Relaxed structures from a DFT study of Mn on Mo's site at the ⟨100⟩ edge dislocation in Mo (Im-3m)

They can include metastable forms and reference structures, such as a clean host or a free molecule. Learned potentials proposed many of the starting structures, and made any amorphous part.

The defect in the dipole's cell (MnMo587), relaxed in PBEsol with the first 380 atoms held:
588
Lattice="33.1361 0 0 0.0801 30.9729 2.2131 0 0 8.8525" pbc="T T T"
Mo 2.434 0.115 2.214
Mo 15.677 0.063 2.215
Mo 5.752 0.269 2.214
Mo 12.323 0.321 2.215
Mo 9.05 0.395 2.215
Mo 23.997 1.814 2.214
Mo 20.755 1.873 2.214
Mo 27.247 1.895 2.215
Mo 30.522 2.029 2.214
Mo 17.471 2.063 2.214
Mo 0.67 2.172 2.214
Mo 3.99 2.324 2.214
Mo 14.122 2.3 2.215
Mo 7.349 2.524 2.214
Mo 10.694 2.629 2.215
Mo 22.416 4.029 2.215
Mo 25.617 4.036 2.215
Mo 19.206 4.133 2.215
Mo 28.83 4.128 2.214
Mo 15.973 4.303 2.215
Mo 32.056 4.253 2.214
Mo 2.166 4.386 2.214
Mo 5.458 4.538 2.214
Mo 12.685 4.525 2.216
Mo 8.857 4.796 2.215
Mo 24.039 6.228 2.215
Mo 20.884 6.273 2.215
Mo 27.196 6.273 2.215
Mo 17.724 6.394 2.215
Mo 30.359 6.372 2.214
Mo 0.39 6.494 2.215
Mo 3.573 6.622 2.215
Mo 11.289 6.626 2.218
Mo 14.548 6.554 2.215
Mo 6.757 6.777 2.215
Mo 19.416 8.543 2.215
Mo 22.511 8.459 2.215
Mo 25.614 8.457 2.215
Mo 28.721 8.528 2.214
Mo 31.82 8.642 2.214
Mo 16.344 8.687 2.215
Mo 1.76 8.773 2.214
Mo 13.34 8.846 2.216
Mo 4.787 8.926 2.214
Mo 7.712 9.121 2.216
Mo 10.466 9.086 2.216
Mo 21.018 10.728 2.215
Mo 24.078 10.677 2.214
Mo 27.144 10.715 2.214
Mo 30.202 10.817 2.214
Mo 17.98 10.856 2.215
Mo 0.104 10.951 2.214
Mo 14.979 11.032 2.215
Mo 3.113 11.105 2.214
Mo 12.019 11.245 2.215
Mo 6.087 11.284 2.215
Mo 9.059 11.44 2.216
Mo 31.664 13.139 2.214
Mo 16.539 13.212 2.215
Mo 1.531 13.295 2.214
Mo 13.554 13.409 2.215
Mo 4.524 13.46 2.214
Mo 7.526 13.598 2.215
Mo 10.556 13.59 2.215
Mo 33.128 15.487 2.214
Mo 2.993 15.645 2.214
Mo 6.005 15.781 2.215
Mo 9.036 15.83 2.215
Mo 12.066 15.757 2.214
Mo 1.456 17.835 2.215
Mo 13.58 17.935 2.214
Mo 4.477 17.969 2.215
Mo 10.555 18.044 2.214
Mo 7.514 18.054 2.215
Mo 2.918 20.157 2.215
Mo 12.102 20.246 2.214
Mo 5.977 20.26 2.215
Mo 9.043 20.297 2.214
Mo 4.4 22.446 2.214
Mo 7.506 22.517 2.214
Mo 10.61 22.515 2.213
Mo 2.761 24.602 2.214
Mo 5.925 24.702 2.214
Mo 9.081 24.747 2.214
Mo 12.236 24.702 2.214
Mo 1.064 26.721 2.214
Mo 4.29 26.847 2.214
Mo 13.915 26.841 2.214
Mo 7.504 26.938 2.214
Mo 10.705 26.945 2.214
Mo 32.45 28.802 2.214
Mo 2.599 28.945 2.214
Mo 15.65 28.911 2.214
Mo 5.874 29.08 2.214
Mo 12.366 29.101 2.214
Mo 9.124 29.161 2.214
Mo 17.444 30.911 2.214
Mo 30.687 30.859 2.214
Mo 0.778 0.038 4.427
Mo 4.091 0.192 4.427
Mo 13.983 0.196 4.428
Mo 7.407 0.346 4.428
Mo 10.68 0.395 4.428
Mo 22.375 1.824 4.427
Mo 25.617 1.842 4.427
Mo 19.115 1.961 4.427
Mo 28.881 1.958 4.428
Mo 32.161 2.1 4.427
Mo 2.322 2.247 4.427
Mo 15.801 2.174 4.428
Mo 5.661 2.414 4.427
Mo 12.339 2.514 4.428
Mo 9 2.595 4.428
Mo 24.013 4.018 4.428
Mo 20.811 4.069 4.428
Mo 27.222 4.077 4.428
Mo 17.583 4.215 4.428
Mo 30.44 4.188 4.428
Mo 0.538 4.319 4.428
Mo 14.342 4.405 4.428
Mo 3.791 4.456 4.427
Mo 7.144 4.661 4.428
Mo 10.455 4.899 4.429
Mo 22.459 6.238 4.428
Mo 25.615 6.241 4.428
Mo 19.301 6.326 4.428
Mo 28.774 6.317 4.427
Mo 31.938 6.432 4.428
Mo 16.128 6.475 4.428
Mo 1.97 6.557 4.427
Mo 12.932 6.615 4.43
Mo 5.148 6.69 4.428
Mo 8.415 6.878 4.427
Mo 24.06 8.447 4.428
Mo 20.96 8.493 4.428
Mo 27.167 8.486 4.428
Mo 17.872 8.609 4.428
Mo 30.271 8.582 4.427
Mo 0.225 8.705 4.427
Mo 3.281 8.844 4.428
Mo 14.824 8.769 4.429
Mo 11.86 8.926 4.429
Mo 6.259 9.002 4.428
Mo 9.098 9.301 4.43
Mo 22.546 10.692 4.428
Mo 25.611 10.685 4.427
Mo 19.496 10.786 4.428
Mo 28.675 10.76 4.427
Mo 16.474 10.94 4.428
Mo 31.725 10.88 4.427
Mo 1.613 11.026 4.427
Mo 13.495 11.123 4.428
Mo 4.602 11.191 4.428
Mo 7.555 11.398 4.428
Mo 10.557 11.389 4.429
Mo 0.031 13.216 4.427
Mo 15.046 13.31 4.428
Mo 3.028 13.378 4.427
Mo 6.022 13.54 4.428
Mo 12.062 13.508 4.428
Mo 9.043 13.622 4.428
Mo 1.492 15.567 4.427
Mo 4.498 15.715 4.428
Mo 13.567 15.676 4.427
Mo 7.518 15.821 4.428
Mo 10.553 15.811 4.428
Mo 2.965 17.906 4.428
Mo 5.994 18.022 4.428
Mo 12.071 18.002 4.427
Mo 9.035 18.062 4.428
Mo 4.446 20.214 4.428
Mo 7.51 20.289 4.427
Mo 10.575 20.283 4.427
Mo 2.85 22.392 4.428
Mo 5.954 22.488 4.427
Mo 9.06 22.527 4.427
Mo 12.161 22.481 4.427
Mo 4.346 24.657 4.427
Mo 7.506 24.734 4.427
Mo 10.661 24.736 4.427
Mo 2.68 26.786 4.427
Mo 5.898 26.898 4.427
Mo 12.31 26.905 4.427
Mo 9.107 26.956 4.427
Mo 0.96 28.874 4.427
Mo 4.24 29.016 4.427
Mo 14.005 29.014 4.428
Mo 7.503 29.132 4.427
Mo 10.745 29.151 4.428
Mo 32.342 30.936 4.427
Mo 2.434 0.115 6.641
Mo 15.677 0.063 6.641
Mo 5.753 0.269 6.64
Mo 12.323 0.321 6.641
Mo 9.05 0.395 6.641
Mo 23.997 1.814 6.641
Mo 20.755 1.873 6.64
Mo 27.247 1.895 6.641
Mo 30.522 2.029 6.641
Mo 17.471 2.063 6.641
Mo 0.67 2.172 6.641
Mo 3.99 2.324 6.64
Mo 14.122 2.3 6.641
Mo 7.349 2.524 6.641
Mo 10.694 2.629 6.641
Mo 22.416 4.029 6.641
Mo 25.617 4.036 6.641
Mo 19.206 4.133 6.641
Mo 28.83 4.128 6.641
Mo 15.973 4.303 6.641
Mo 32.056 4.253 6.641
Mo 2.166 4.386 6.641
Mo 5.458 4.538 6.64
Mo 12.685 4.525 6.642
Mo 8.857 4.797 6.641
Mo 24.039 6.228 6.641
Mo 20.884 6.273 6.641
Mo 27.196 6.273 6.641
Mo 17.724 6.394 6.641
Mo 30.359 6.372 6.64
Mo 0.39 6.494 6.641
Mo 3.573 6.622 6.641
Mo 11.289 6.626 6.643
Mo 14.548 6.554 6.642
Mo 6.757 6.777 6.641
Mo 19.416 8.543 6.641
Mo 22.511 8.459 6.641
Mo 25.614 8.457 6.641
Mo 28.721 8.528 6.641
Mo 31.82 8.642 6.64
Mo 16.344 8.687 6.642
Mo 1.76 8.773 6.64
Mo 13.34 8.846 6.643
Mo 4.787 8.926 6.641
Mo 7.712 9.121 6.642
Mo 10.466 9.086 6.643
Mo 21.018 10.728 6.641
Mo 24.078 10.677 6.641
Mo 27.144 10.715 6.64
Mo 30.202 10.817 6.64
Mo 17.98 10.856 6.641
Mo 0.104 10.951 6.64
Mo 14.979 11.032 6.641
Mo 3.113 11.105 6.64
Mo 12.019 11.245 6.641
Mo 6.087 11.284 6.641
Mo 9.059 11.44 6.642
Mo 31.664 13.139 6.64
Mo 16.539 13.212 6.641
Mo 1.531 13.295 6.64
Mo 13.554 13.409 6.641
Mo 4.524 13.46 6.64
Mo 7.526 13.598 6.641
Mo 10.556 13.59 6.641
Mo 33.128 15.487 6.64
Mo 2.993 15.645 6.641
Mo 6.005 15.781 6.641
Mo 9.036 15.83 6.641
Mo 12.066 15.757 6.641
Mo 1.456 17.835 6.641
Mo 13.58 17.935 6.64
Mo 4.477 17.969 6.641
Mo 10.555 18.044 6.64
Mo 7.514 18.054 6.641
Mo 2.918 20.157 6.641
Mo 12.102 20.246 6.64
Mo 5.977 20.26 6.641
Mo 9.043 20.297 6.64
Mo 4.4 22.446 6.641
Mo 7.506 22.517 6.64
Mo 10.61 22.515 6.64
Mo 2.761 24.602 6.641
Mo 5.925 24.702 6.64
Mo 9.081 24.747 6.64
Mo 12.236 24.702 6.64
Mo 1.064 26.721 6.64
Mo 4.29 26.847 6.64
Mo 13.915 26.841 6.64
Mo 7.504 26.938 6.64
Mo 10.705 26.945 6.64
Mo 32.45 28.802 6.641
Mo 2.599 28.945 6.64
Mo 15.65 28.911 6.64
Mo 5.874 29.08 6.64
Mo 12.366 29.101 6.641
Mo 9.124 29.161 6.64
Mo 17.444 30.911 6.64
Mo 30.687 30.859 6.641
Mo 0.778 0.038 8.854
Mo 4.091 0.192 8.854
Mo 13.983 0.196 8.854
Mo 7.407 0.346 8.854
Mo 10.68 0.395 8.855
Mo 22.375 1.824 8.854
Mo 25.617 1.842 8.854
Mo 19.115 1.961 8.854
Mo 28.881 1.958 8.855
Mo 32.161 2.1 8.854
Mo 2.322 2.247 8.854
Mo 15.801 2.174 8.855
Mo 5.661 2.414 8.854
Mo 12.339 2.514 8.855
Mo 9 2.595 8.855
Mo 24.013 4.018 8.855
Mo 20.811 4.069 8.854
Mo 27.222 4.077 8.854
Mo 17.583 4.215 8.854
Mo 30.44 4.188 8.854
Mo 0.538 4.319 8.854
Mo 14.341 4.405 8.855
Mo 3.791 4.456 8.854
Mo 7.144 4.661 8.855
Mo 10.456 4.897 8.856
Mo 22.459 6.238 8.855
Mo 25.615 6.241 8.855
Mo 19.301 6.326 8.855
Mo 28.774 6.317 8.854
Mo 31.938 6.432 8.855
Mo 16.128 6.475 8.855
Mo 1.97 6.557 8.854
Mo 12.932 6.615 8.857
Mo 5.148 6.69 8.855
Mo 8.415 6.878 8.854
Mo 24.06 8.447 8.855
Mo 20.96 8.493 8.855
Mo 27.167 8.486 8.854
Mo 17.872 8.609 8.855
Mo 30.271 8.582 8.854
Mo 0.225 8.705 8.854
Mo 3.281 8.844 8.854
Mo 14.824 8.769 8.856
Mo 11.86 8.926 8.856
Mo 6.259 9.002 8.855
Mo 9.098 9.301 8.856
Mo 22.546 10.692 8.854
Mo 25.611 10.685 8.854
Mo 19.496 10.786 8.855
Mo 28.675 10.76 8.854
Mo 16.474 10.94 8.855
Mo 31.725 10.88 8.854
Mo 1.613 11.026 8.854
Mo 13.495 11.123 8.855
Mo 4.602 11.192 8.854
Mo 7.555 11.398 8.854
Mo 10.557 11.389 8.855
Mo 0.031 13.216 8.854
Mo 15.046 13.31 8.855
Mo 3.028 13.378 8.854
Mo 6.022 13.54 8.855
Mo 12.062 13.508 8.855
Mo 9.043 13.622 8.855
Mo 1.492 15.567 8.854
Mo 4.498 15.715 8.855
Mo 13.567 15.676 8.854
Mo 7.518 15.821 8.855
Mo 10.553 15.811 8.854
Mo 2.965 17.906 8.854
Mo 5.994 18.022 8.855
Mo 12.071 18.002 8.854
Mo 9.035 18.062 8.854
Mo 4.446 20.214 8.854
Mo 7.51 20.289 8.854
Mo 10.575 20.283 8.854
Mo 2.85 22.392 8.854
Mo 5.954 22.488 8.854
Mo 9.06 22.527 8.854
Mo 12.161 22.481 8.854
Mo 4.346 24.657 8.854
Mo 7.506 24.734 8.854
Mo 10.661 24.736 8.853
Mo 2.68 26.786 8.854
Mo 5.898 26.898 8.854
Mo 12.31 26.905 8.854
Mo 9.107 26.956 8.854
Mo 0.96 28.874 8.854
Mo 4.24 29.016 8.854
Mo 14.005 29.014 8.854
Mo 7.503 29.132 8.854
Mo 10.745 29.151 8.854
Mo 32.342 30.936 8.854
Mo 22.732 21.943 2.14
Mo 22.565 12.934 2.214
Mo 25.605 12.922 2.214
Mo 19.541 13.046 2.214
Mo 28.643 13.006 2.213
Mo 24.083 15.147 2.214
Mo 21.056 15.226 2.215
Mo 27.115 15.191 2.215
Mo 30.128 15.33 2.214
Mo 18.057 15.399 2.214
Mo 15.068 15.586 2.214
Mo 22.566 17.396 2.21
Mo 25.594 17.376 2.212
Mo 28.595 17.515 2.214
Mo 19.576 17.584 2.214
Mo 31.588 17.682 2.214
Mo 16.588 17.771 2.214
Mo 24.067 19.538 2.2
Mo 27.033 19.685 2.211
Mo 21.127 19.764 2.207
Mo 30.003 19.872 2.215
Mo 18.161 19.955 2.213
Mo 33.014 20.025 2.215
Mo 15.15 20.121 2.214
Mo 25.389 21.836 2.183
Mo 28.309 22.049 2.214
Mo 19.833 22.141 2.211
Mo 31.348 22.202 2.214
Mo 1.296 22.334 2.214
Mo 16.798 22.289 2.212
Mo 13.712 22.43 2.213
Mo 26.322 24.177 2.204
Mo 29.529 24.349 2.213
Mo 18.581 24.422 2.214
Mo 21.834 24.355 2.214
Mo 32.722 24.48 2.214
Mo 15.401 24.577 2.213
Mo 24.259 26.155 2.204
Mo 27.639 26.422 2.211
Mo 20.427 26.46 2.212
Mo 30.945 26.584 2.213
Mo 17.148 26.669 2.214
Mo 22.426 28.34 2.213
Mo 25.764 28.437 2.21
Mo 29.119 28.642 2.213
Mo 18.995 28.676 2.213
Mo 24.071 30.576 2.214
Mo 20.798 30.654 2.214
Mo 27.366 30.699 2.213
Mo 24.084 12.913 4.427
Mo 21.049 12.977 4.427
Mo 27.126 12.952 4.427
Mo 18.037 13.123 4.428
Mo 30.156 13.067 4.427
Mo 22.567 15.169 4.427
Mo 25.602 15.155 4.427
Mo 19.556 15.31 4.427
Mo 28.622 15.259 4.427
Mo 31.628 15.409 4.427
Mo 16.563 15.493 4.428
Mo 24.079 17.358 4.427
Mo 27.099 17.432 4.427
Mo 21.065 17.482 4.427
Mo 30.092 17.598 4.428
Mo 18.084 17.676 4.427
Mo 33.089 17.76 4.428
Mo 15.09 17.86 4.427
Mo 22.571 19.595 4.427
Mo 25.569 19.575 4.427
Mo 28.516 19.785 4.428
Mo 19.648 19.874 4.426
Mo 16.661 20.04 4.427
Mo 31.504 19.951 4.428
Mo 1.394 20.095 4.428
Mo 13.63 20.189 4.427
Mo 24.027 21.646 4.427
Mo 26.851 21.97 4.427
Mo 21.309 22.081 4.425
Mo 29.831 22.131 4.428
Mo 18.323 22.21 4.426
Mo 32.89 22.271 4.428
Mo 15.26 22.364 4.427
Mo 24.68 24.077 4.429
Mo 27.951 24.28 4.427
Mo 20.191 24.369 4.425
Mo 31.136 24.416 4.428
Mo 1.177 24.542 4.427
Mo 16.999 24.497 4.427
Mo 13.822 24.646 4.427
Mo 22.666 26.07 4.426
Mo 25.963 26.299 4.428
Mo 29.315 26.512 4.428
Mo 18.776 26.572 4.426
Mo 32.576 26.654 4.427
Mo 15.537 26.758 4.427
Mo 24.119 28.371 4.427
Mo 20.779 28.463 4.427
Mo 27.451 28.551 4.428
Mo 30.791 28.723 4.428
Mo 17.317 28.8 4.427
Mo 22.442 30.576 4.427
Mo 25.713 30.622 4.427
Mo 19.137 30.779 4.427
Mo 29.027 30.778 4.428
Mo 22.565 12.934 6.641
Mo 25.605 12.922 6.641
Mo 19.541 13.046 6.641
Mo 28.643 13.006 6.64
Mo 24.083 15.147 6.64
Mo 21.056 15.226 6.639
Mo 27.115 15.191 6.639
Mo 30.128 15.33 6.641
Mo 18.057 15.399 6.642
Mo 15.068 15.586 6.64
Mo 22.566 17.396 6.643
Mo 25.595 17.376 6.642
Mo 28.595 17.515 6.641
Mo 19.575 17.584 6.64
Mo 31.588 17.682 6.641
Mo 16.588 17.771 6.64
Mo 27.033 19.685 6.643
Mo 21.127 19.763 6.646
Mo 30.003 19.872 6.641
Mo 18.161 19.955 6.64
Mo 33.014 20.025 6.641
Mo 15.15 20.121 6.64
Mo 28.31 22.05 6.642
Mo 19.832 22.141 6.639
Mo 31.348 22.202 6.641
Mo 1.296 22.334 6.641
Mo 16.798 22.289 6.64
Mo 13.713 22.43 6.641
Mo 29.529 24.349 6.642
Mo 18.581 24.422 6.639
Mo 21.834 24.355 6.634
Mo 32.722 24.48 6.641
Mo 15.401 24.577 6.64
Mo 27.639 26.422 6.645
Mo 20.426 26.46 6.639
Mo 30.945 26.584 6.642
Mo 17.148 26.669 6.641
Mo 22.426 28.34 6.642
Mo 25.764 28.437 6.645
Mo 29.119 28.642 6.642
Mo 18.994 28.677 6.641
Mo 24.071 30.576 6.641
Mo 20.798 30.654 6.64
Mo 27.366 30.699 6.643
Mo 24.068 19.539 6.653
Mo 25.39 21.838 6.672
Mo 22.731 21.942 6.71
Mo 26.324 24.177 6.652
Mo 24.26 26.155 6.651
Mo 24.085 12.914 8.853
Mo 21.049 12.977 8.854
Mo 27.127 12.953 8.853
Mo 18.037 13.123 8.854
Mo 30.156 13.067 8.853
Mo 22.566 15.17 8.853
Mo 25.601 15.154 8.853
Mo 19.557 15.312 8.854
Mo 28.621 15.26 8.853
Mo 31.628 15.408 8.854
Mo 16.563 15.493 8.854
Mo 24.077 17.359 8.853
Mo 27.101 17.427 8.853
Mo 21.066 17.484 8.853
Mo 30.093 17.597 8.854
Mo 18.083 17.676 8.853
Mo 33.089 17.76 8.854
Mo 15.09 17.86 8.854
Mo 22.584 19.633 8.852
Mo 25.56 19.587 8.854
Mo 28.514 19.784 8.853
Mo 19.65 19.875 8.853
Mo 16.662 20.041 8.853
Mo 31.504 19.952 8.854
Mo 1.394 20.095 8.854
Mo 13.63 20.189 8.853
Mn 24.084 21.536 8.852
Mo 26.811 21.964 8.854
Mo 21.363 22.09 8.852
Mo 29.818 22.13 8.854
Mo 18.338 22.213 8.852
Mo 32.887 22.271 8.854
Mo 15.263 22.364 8.853
Mo 24.543 23.922 8.854
Mo 27.94 24.276 8.854
Mo 20.185 24.366 8.851
Mo 31.135 24.415 8.854
Mo 1.177 24.543 8.853
Mo 16.996 24.497 8.853
Mo 13.822 24.646 8.853
Mo 22.654 26.058 8.853
Mo 25.911 26.258 8.854
Mo 29.31 26.509 8.854
Mo 18.776 26.57 8.853
Mo 32.575 26.653 8.853
Mo 15.538 26.758 8.853
Mo 24.115 28.371 8.853
Mo 20.781 28.465 8.853
Mo 27.436 28.538 8.854
Mo 30.789 28.723 8.854
Mo 17.318 28.8 8.853
Mo 22.443 30.576 8.853
Mo 25.712 30.621 8.854
Mo 19.137 30.779 8.853
Mo 29.026 30.777 8.854
